Relaxed structures: HfS2 on PtSe2

In the stack, the two sheets are strained by up to about 3% to share a cell.

The stack (Hf7Pt7S14Se14), relaxed in r2SCAN+rVV10:
42
Lattice="9.6808 0 0 -4.8404 8.3838 0 0 0 22.9246" pbc="T T F"
Se 4.148 0.799 6.982
Se 0.692 1.997 6.984
Se 6.915 3.193 6.982
Se 3.458 4.392 6.982
Se 0 5.589 6.984
Se -3.457 6.786 6.983
Se 2.765 7.985 6.983
Pt -0.001 0 8.326
Pt 6.222 1.198 8.326
Pt 2.766 2.397 8.326
Pt -0.691 3.593 8.327
Pt 5.533 4.79 8.326
Pt 2.074 5.988 8.327
Pt -1.382 7.186 8.326
Se 2.074 0.404 9.663
Se 8.292 1.595 9.669
Se 4.842 2.794 9.674
Se 1.382 3.992 9.673
Se -2.072 5.192 9.669
Se 4.152 6.383 9.663
Se 0.691 7.587 9.672
S 5.843 0.97 13.058
S -0.378 2.169 13.064
S 3.076 3.364 13.058
S 6.529 4.559 13.062
S 0.31 5.759 13.057
S 3.766 6.96 13.069
S -2.454 8.152 13.07
Hf 0.31 0.17 14.487
Hf 3.767 1.368 14.487
Hf 7.224 2.565 14.488
Hf 1.002 3.763 14.488
Hf 4.459 4.96 14.487
Hf -1.765 6.159 14.488
Hf 1.693 7.357 14.488
S 7.915 0.571 15.911
S 1.693 1.768 15.912
S 5.151 2.964 15.911
S -1.072 4.162 15.912
S 2.384 5.36 15.912
S 5.843 6.556 15.911
S -0.381 7.756 15.911
